Relaxed structures from a DFT study of interstitial Si in Si (Fd-3m)

They can include metastable forms, forms that only their symmetry keeps from distorting, and reference structures, such as a clean host or a free molecule. Many lattices were held, and may come from another functional. Learned potentials proposed many of the starting structures, and made any amorphous part.

A supercell with the defect (65 Si atoms, charge +2), relaxed in r2SCAN:
65
Lattice="10.8884 0 0 0 0 10.8885 0 -10.8885 0" pbc="T T T"
Si 0.679 -10.163 0.681
Si 6.124 -10.205 0.68
Si 3.406 -7.488 0.68
Si 8.845 -7.485 0.681
Si 0.684 -4.814 0.679
Si 6.127 -4.767 0.681
Si 0.687 -2.036 0.674
Si 3.45 -2.044 0.681
Si 8.796 -2.039 0.679
Si 4.774 -8.837 2.031
Si 7.47 -6.142 2.032
Si 10.193 -8.833 2.055
Si 2.062 -6.137 2.054
Si 10.144 -3.466 2.103
Si 4.78 -3.419 2.055
Si 7.474 -0.661 2.054
Si 2.095 -0.63 2.098
Si 8.839 -10.2 3.408
Si 0.678 -7.487 3.404
Si 6.121 -7.49 3.41
Si 3.412 -4.772 3.408
Si 6.125 -2.045 3.404
Si 3.456 -10.157 3.47
Si 8.788 -4.824 3.463
Si 0.681 -2.042 3.452
Si 2.039 -8.831 4.776
Si 7.484 -8.843 4.765
Si 4.768 -6.128 4.766
Si 10.22 -6.142 4.781
Si 2.062 -3.417 4.772
Si 7.47 -3.392 4.78
Si 4.781 -0.685 4.777
Si 10.194 -0.661 4.772
Si 0.678 -10.205 6.124
Si 6.124 -10.203 6.123
Si 3.409 -7.488 6.124
Si 8.84 -7.49 6.129
Si 0.682 -4.767 6.124
Si 6.122 -4.771 6.129
Si 3.405 -2.044 6.124
Si 8.845 -2.043 6.125
Si 4.771 -8.841 7.478
Si 10.218 -8.836 7.475
Si 2.042 -6.14 7.468
Si 7.486 -6.125 7.483
Si 4.776 -3.392 7.474
Si 10.197 -3.416 7.469
Si 2.06 -0.663 7.473
Si 7.473 -0.682 7.468
Si 3.411 -10.201 8.837
Si 8.779 -10.155 8.793
Si 0.681 -7.486 8.843
Si 6.126 -7.486 8.839
Si 3.458 -4.833 8.793
Si 8.844 -4.768 8.838
Si 0.682 -2.042 8.8
Si 6.126 -2.042 8.843
Si 2.06 -8.838 10.188
Si 7.472 -8.83 10.209
Si 4.783 -6.14 10.21
Si 10.197 -6.134 10.188
Si 2.096 -3.46 10.154
Si 7.477 -3.415 10.187
Si 4.775 -0.663 10.189
Si 10.152 -0.629 10.154

A supercell with the defect (65 Si atoms, charge +2), relaxed in HSE06:
65
Lattice="10.8884 0 0 0 0 10.8885 0 -10.8885 0" pbc="T T T"
Si 0.679 -10.162 0.68
Si 6.123 -10.205 0.681
Si 3.405 -7.488 0.68
Si 8.846 -7.485 0.681
Si 0.683 -4.813 0.681
Si 6.127 -4.767 0.681
Si 0.686 -2.036 0.674
Si 3.45 -2.044 0.681
Si 8.797 -2.041 0.68
Si 4.775 -8.836 2.031
Si 7.47 -6.142 2.031
Si 10.193 -8.833 2.055
Si 2.063 -6.136 2.054
Si 10.138 -3.472 2.11
Si 4.78 -3.419 2.055
Si 7.475 -0.661 2.054
Si 2.1 -0.624 2.102
Si 8.839 -10.2 3.408
Si 0.679 -7.487 3.404
Si 6.121 -7.491 3.409
Si 3.412 -4.773 3.409
Si 6.125 -2.045 3.404
Si 3.458 -10.155 3.474
Si 8.785 -4.827 3.467
Si 0.68 -2.042 3.451
Si 2.038 -8.831 4.777
Si 7.485 -8.843 4.764
Si 4.769 -6.127 4.766
Si 10.221 -6.142 4.781
Si 2.063 -3.417 4.771
Si 7.47 -3.392 4.781
Si 4.782 -0.686 4.778
Si 10.195 -0.661 4.771
Si 0.678 -10.206 6.125
Si 6.125 -10.202 6.123
Si 3.409 -7.488 6.124
Si 8.84 -7.49 6.129
Si 0.681 -4.766 6.124
Si 6.122 -4.771 6.129
Si 3.405 -2.045 6.125
Si 8.846 -2.043 6.124
Si 4.771 -8.841 7.478
Si 10.219 -8.835 7.474
Si 2.041 -6.14 7.467
Si 7.487 -6.125 7.482
Si 4.776 -3.393 7.474
Si 10.197 -3.416 7.469
Si 2.061 -0.662 7.473
Si 7.472 -0.683 7.467
Si 3.411 -10.201 8.837
Si 8.775 -10.152 8.791
Si 0.681 -7.487 8.843
Si 6.126 -7.486 8.839
Si 3.46 -4.835 8.791
Si 8.844 -4.768 8.839
Si 0.681 -2.042 8.799
Si 6.125 -2.043 8.843
Si 2.1 -3.465 10.149
Si 10.147 -0.624 10.149
Si 2.061 -8.837 10.188
Si 7.471 -8.828 10.211
Si 4.783 -6.141 10.211
Si 10.197 -6.133 10.188
Si 7.478 -3.415 10.187
Si 4.775 -0.663 10.188

A supercell with the defect (65 Si atoms, charge +2), relaxed in PBEsol:
65
Lattice="10.8884 0 0 0 0 10.8885 0 -10.8885 0" pbc="T T T"
Si 0.679 -10.168 0.681
Si 6.123 -10.206 0.68
Si 3.404 -7.488 0.68
Si 8.847 -7.484 0.681
Si 0.684 -4.81 0.679
Si 6.127 -4.765 0.681
Si 0.69 -2.033 0.67
Si 3.444 -2.045 0.681
Si 8.801 -2.038 0.679
Si 4.774 -8.836 2.029
Si 7.468 -6.144 2.029
Si 10.194 -8.834 2.053
Si 2.062 -6.136 2.053
Si 10.137 -3.473 2.11
Si 4.778 -3.418 2.054
Si 7.475 -0.661 2.053
Si 2.101 -0.624 2.106
Si 8.84 -10.2 3.407
Si 0.678 -7.487 3.402
Si 6.12 -7.491 3.41
Si 3.412 -4.773 3.408
Si 0.682 -2.042 3.447
Si 6.125 -2.045 3.403
Si 3.461 -10.152 3.479
Si 8.781 -4.83 3.47
Si 2.036 -8.83 4.778
Si 7.485 -8.843 4.765
Si 4.769 -6.127 4.766
Si 10.222 -6.144 4.783
Si 2.062 -3.416 4.769
Si 7.467 -3.389 4.784
Si 4.783 -0.688 4.78
Si 10.196 -0.661 4.77
Si 0.678 -10.207 6.124
Si 6.125 -10.202 6.123
Si 3.41 -7.488 6.122
Si 8.839 -7.49 6.13
Si 0.682 -4.765 6.124
Si 6.12 -4.771 6.131
Si 3.403 -2.045 6.125
Si 8.848 -2.043 6.124
Si 4.772 -8.84 7.477
Si 10.221 -8.835 7.474
Si 2.04 -6.142 7.465
Si 7.487 -6.124 7.483
Si 4.776 -3.389 7.475
Si 10.199 -3.415 7.471
Si 2.059 -0.663 7.474
Si 7.471 -0.684 7.465
Si 3.413 -10.201 8.835
Si 8.771 -10.15 8.788
Si 0.682 -7.487 8.845
Si 6.127 -7.485 8.838
Si 3.463 -4.84 8.788
Si 8.845 -4.768 8.839
Si 0.682 -2.043 8.807
Si 6.126 -2.042 8.845
Si 2.102 -3.469 10.149
Si 10.144 -0.622 10.148
Si 2.061 -8.841 10.188
Si 7.47 -8.827 10.211
Si 4.785 -6.142 10.212
Si 10.199 -6.133 10.188
Si 7.479 -3.414 10.188
Si 4.773 -0.664 10.189

A supercell with the defect (65 Si atoms, charge +2), relaxed in RPBE:
65
Lattice="10.8884 0 0 0 0 10.8885 0 -10.8885 0" pbc="T T T"
Si 0.679 -10.167 0.68
Si 6.124 -10.206 0.68
Si 3.404 -7.488 0.68
Si 8.848 -7.484 0.681
Si 0.684 -4.81 0.679
Si 6.127 -4.765 0.681
Si 0.688 -2.034 0.672
Si 3.446 -2.044 0.68
Si 8.801 -2.039 0.68
Si 4.774 -8.837 2.03
Si 7.469 -6.143 2.03
Si 10.194 -8.834 2.054
Si 2.061 -6.136 2.054
Si 10.138 -3.473 2.11
Si 4.778 -3.418 2.054
Si 7.475 -0.661 2.054
Si 2.101 -0.623 2.104
Si 8.84 -10.2 3.408
Si 0.679 -7.486 3.403
Si 6.121 -7.491 3.41
Si 3.412 -4.772 3.408
Si 0.681 -2.042 3.447
Si 6.125 -2.045 3.403
Si 3.46 -10.153 3.477
Si 8.782 -4.829 3.469
Si 2.036 -8.83 4.778
Si 7.484 -8.844 4.765
Si 4.768 -6.128 4.766
Si 10.221 -6.144 4.782
Si 2.062 -3.417 4.77
Si 7.468 -3.39 4.783
Si 4.782 -0.687 4.78
Si 10.195 -0.663 4.77
Si 0.678 -10.207 6.124
Si 6.125 -10.202 6.123
Si 3.409 -7.488 6.123
Si 8.839 -7.49 6.129
Si 0.682 -4.765 6.124
Si 6.121 -4.772 6.129
Si 3.404 -2.045 6.125
Si 8.848 -2.043 6.125
Si 4.771 -8.841 7.478
Si 10.22 -8.836 7.474
Si 2.04 -6.141 7.466
Si 7.487 -6.125 7.483
Si 4.776 -3.391 7.474
Si 10.198 -3.415 7.471
Si 2.06 -0.663 7.474
Si 7.471 -0.683 7.466
Si 3.412 -10.201 8.836
Si 8.773 -10.15 8.788
Si 0.682 -7.486 8.844
Si 6.126 -7.485 8.838
Si 3.463 -4.839 8.789
Si 8.845 -4.768 8.839
Si 0.682 -2.041 8.805
Si 6.126 -2.043 8.845
Si 2.102 -3.467 10.148
Si 10.144 -0.622 10.148
Si 2.06 -8.84 10.188
Si 7.471 -8.828 10.211
Si 4.784 -6.142 10.212
Si 10.198 -6.133 10.188
Si 7.479 -3.415 10.188
Si 4.774 -0.664 10.189
